Relaxed structures: P63mc GaN(10-10) on P2/c ScTaO4(010)

3 cells of GaN(10-10) on 2 of ScTaO4(010), with [0001] along [001]; the film is strained by +1.2% and −2.0% in the plane and +0.2% along its normal. The learned potential PET-MAD placed the film on the substrate, for up to three pairs of terminations. DFT then relaxed up to 6 Å on each side of the interface, with the rest of the substrate held and the rest of the film rigid, and the same atoms of each slab alone.

The interface (42 Ga, 42 N, 64 O, 16 Sc and 16 Ta atoms), relaxed in r2SCAN+rVV10:
180
Lattice="0.1299 5.1068 0 -9.6067 0 0 0 0 53.76" pbc="T T F"
O -6.046 0.28 6.603
O -1.242 0.28 6.603
O -8.315 2.287 6.602
O -3.511 2.287 6.602
Sc -4.713 3.837 7.212
Sc 0.09 3.837 7.212
Ta -7.182 1.281 7.69
Ta -2.379 1.281 7.69
O -6.064 2.829 8.222
O -1.26 2.829 8.222
O -8.166 4.843 8.226
O -3.363 4.843 8.226
O -6.137 0.292 9.376
O -1.334 0.292 9.376
O -8.217 2.269 9.373
O -3.414 2.269 9.373
Ta -7.108 3.831 9.834
Ta -2.304 3.831 9.834
Sc -4.771 1.276 10.593
Sc 0.033 1.276 10.593
O -5.864 3.024 10.99
O -1.061 3.024 10.99
O -8.354 4.637 10.991
O -3.55 4.637 10.991
O -5.926 0.482 12.268
O -1.123 0.482 12.268
O -8.419 2.072 12.268
O -3.616 2.072 12.268
Sc -4.706 3.83 12.623
Sc 0.097 3.83 12.623
Ta -7.173 1.277 13.448
Ta -2.369 1.277 13.448
O -6.084 2.881 13.856
O -1.281 2.881 13.856
O -8.131 4.779 13.856
O -3.328 4.779 13.856
O -6.149 0.328 15.053
O -1.346 0.328 15.053
O -8.196 2.226 15.053
O -3.393 2.226 15.053
Ta -7.108 3.83 15.462
Ta -2.304 3.83 15.462
Sc -4.771 1.277 16.287
Sc 0.033 1.277 16.287
O -5.861 3.035 16.642
O -1.058 3.035 16.642
O -8.354 4.625 16.642
O -3.551 4.625 16.642
O -5.926 0.482 17.943
O -1.123 0.482 17.943
O -8.419 2.072 17.943
O -3.616 2.072 17.943
Sc -4.706 3.83 18.299
Sc 0.097 3.83 18.299
Ta -7.173 1.277 19.123
Ta -2.369 1.277 19.123
O -6.084 2.881 19.532
O -1.281 2.881 19.532
O -8.131 4.779 19.532
O -3.328 4.779 19.532
O -6.149 0.328 20.729
O -1.346 0.328 20.729
O -8.196 2.226 20.729
O -3.393 2.226 20.729
Ta -7.108 3.83 21.137
Ta -2.304 3.83 21.137
Sc -4.771 1.277 21.962
Sc 0.033 1.277 21.962
O -5.861 3.035 22.317
O -1.058 3.035 22.317
O -8.354 4.625 22.317
O -3.551 4.625 22.317
O -5.946 0.464 23.632
O -1.113 0.494 23.61
O -8.434 2.06 23.638
O -3.616 2.081 23.617
Sc 0.092 3.837 23.946
Sc -4.706 3.823 23.969
Ta -7.201 1.243 24.813
Ta -2.336 1.317 24.798
O -3.322 4.821 25.149
O -6.101 2.834 25.19
O -1.282 2.934 25.15
O -8.14 4.722 25.214
O -6.195 0.324 26.435
O -1.302 0.408 26.419
O -3.368 2.242 26.419
O -8.225 2.13 26.49
Ta -2.303 3.909 26.741
Ta -7.137 3.77 26.771
Sc -4.765 1.232 27.545
Sc 0.013 1.244 27.879
O -5.791 3.122 27.919
O -3.526 4.667 27.886
O -1.074 3.166 27.977
O -8.306 4.415 28.103
N -1.686 1.283 29.702
N -4.949 1.361 29.684
N -8.287 1.508 29.665
Ga -1.676 3.177 29.843
Ga -4.982 3.278 29.755
Ga -8.175 3.404 29.814
Ga -3.334 0.712 30.526
Ga -6.634 0.844 30.513
N -3.323 3.879 30.573
N -6.538 4.005 30.619
Ga -0.186 0.789 30.743
N -0.138 3.968 30.723
N -6.59 1.404 32.417
N -3.375 1.357 32.423
Ga -6.527 3.343 32.468
Ga -3.333 3.295 32.451
Ga -0.12 3.328 32.54
N -0.175 1.4 32.555
Ga -4.988 0.781 33.347
Ga -8.163 0.784 33.39
Ga -1.81 0.767 33.391
N -4.917 3.941 33.369
N -1.742 3.936 33.386
N -8.107 3.955 33.396
N -8.188 1.387 35.223
N -4.986 1.387 35.223
N -1.784 1.387 35.223
Ga -8.129 3.327 35.222
Ga -4.927 3.327 35.222
Ga -1.725 3.327 35.222
Ga -6.593 0.774 36.141
Ga -3.391 0.774 36.141
Ga -0.188 0.774 36.141
N -6.522 3.941 36.141
N -3.32 3.941 36.141
N -0.118 3.941 36.141
N -6.587 1.387 37.986
N -3.385 1.387 37.986
N -0.183 1.387 37.986
Ga -6.528 3.327 37.985
Ga -3.326 3.327 37.985
Ga -0.124 3.327 37.985
Ga -8.194 0.774 38.904
Ga -4.992 0.774 38.904
Ga -1.79 0.774 38.904
N -8.123 3.941 38.904
N -4.921 3.941 38.904
N -1.719 3.941 38.904
N -8.188 1.387 40.748
N -4.986 1.387 40.748
N -1.784 1.387 40.748
Ga -8.129 3.327 40.748
Ga -4.927 3.327 40.748
Ga -1.725 3.327 40.748
Ga -6.593 0.774 41.667
Ga -3.391 0.774 41.667
Ga -0.188 0.774 41.667
N -6.522 3.941 41.667
N -3.32 3.941 41.667
N -0.118 3.941 41.667
N -6.59 1.393 43.511
N -3.388 1.393 43.511
N -0.186 1.393 43.511
Ga -6.526 3.338 43.52
Ga -3.324 3.338 43.52
Ga -0.121 3.338 43.52
Ga -8.196 0.754 44.377
Ga -4.994 0.754 44.377
Ga -1.792 0.754 44.377
N -8.122 3.931 44.428
N -4.92 3.931 44.428
N -1.717 3.931 44.428
N -8.195 1.405 46.276
N -4.992 1.405 46.276
N -1.79 1.405 46.276
Ga -8.124 3.338 46.352
Ga -4.922 3.338 46.352
Ga -1.72 3.338 46.352
Ga -6.598 0.608 46.901
Ga -3.396 0.608 46.901
Ga -0.193 0.608 46.901
N -6.52 3.926 47.166
N -3.318 3.926 47.166
N -0.116 3.926 47.166

The strained slab of P63mc GaN(10-10) alone (42 Ga and 42 N atoms), relaxed in r2SCAN+rVV10:
84
Lattice="0.1299 5.1068 0 -9.6067 0 0 0 0 30.72" pbc="T T F"
N -8.202 1.386 6.646
N -5 1.386 6.646
N -1.798 1.386 6.646
Ga -8.15 3.176 6.892
Ga -4.948 3.176 6.892
Ga -1.746 3.176 6.892
Ga -6.605 0.795 7.448
Ga -3.402 0.795 7.448
Ga -0.2 0.795 7.448
N -6.546 3.968 7.531
N -3.343 3.968 7.531
N -0.141 3.968 7.531
N -6.602 1.387 9.381
N -3.4 1.387 9.381
N -0.198 1.387 9.381
Ga -6.545 3.313 9.425
Ga -3.343 3.313 9.425
Ga -0.141 3.313 9.425
Ga -8.208 0.79 10.282
Ga -5.006 0.79 10.282
Ga -1.804 0.79 10.282
N -8.141 3.952 10.295
N -4.939 3.952 10.295
N -1.737 3.952 10.295
N -8.204 1.391 12.139
N -5.002 1.391 12.139
N -1.8 1.391 12.139
Ga -8.145 3.331 12.138
Ga -4.943 3.331 12.138
Ga -1.74 3.331 12.138
Ga -6.609 0.777 13.057
Ga -3.406 0.777 13.057
Ga -0.204 0.777 13.057
N -6.538 3.944 13.057
N -3.336 3.944 13.057
N -0.134 3.944 13.057
N -6.603 1.391 14.902
N -3.401 1.391 14.902
N -0.199 1.391 14.902
Ga -6.544 3.331 14.901
Ga -3.341 3.331 14.901
Ga -0.139 3.331 14.901
Ga -8.21 0.777 15.82
Ga -5.008 0.777 15.82
Ga -1.805 0.777 15.82
N -8.139 3.944 15.82
N -4.937 3.944 15.82
N -1.735 3.944 15.82
N -8.204 1.391 17.664
N -5.002 1.391 17.664
N -1.8 1.391 17.664
Ga -8.145 3.331 17.664
Ga -4.943 3.331 17.664
Ga -1.74 3.331 17.664
Ga -6.609 0.777 18.583
Ga -3.406 0.777 18.583
Ga -0.204 0.777 18.583
N -6.538 3.944 18.583
N -3.336 3.944 18.583
N -0.134 3.944 18.583
N -6.606 1.397 20.427
N -3.403 1.397 20.427
N -0.201 1.397 20.427
Ga -6.541 3.342 20.436
Ga -3.339 3.342 20.436
Ga -0.137 3.342 20.436
Ga -8.212 0.758 21.293
Ga -5.01 0.758 21.293
Ga -1.807 0.758 21.293
N -8.137 3.934 21.344
N -4.935 3.934 21.344
N -1.733 3.934 21.344
N -8.21 1.409 23.192
N -5.008 1.409 23.192
N -1.806 1.409 23.192
Ga -8.14 3.341 23.268
Ga -4.938 3.341 23.268
Ga -1.736 3.341 23.268
Ga -6.614 0.612 23.816
Ga -3.411 0.612 23.816
Ga -0.209 0.612 23.816
N -6.536 3.929 24.082
N -3.334 3.929 24.082
N -0.131 3.929 24.082
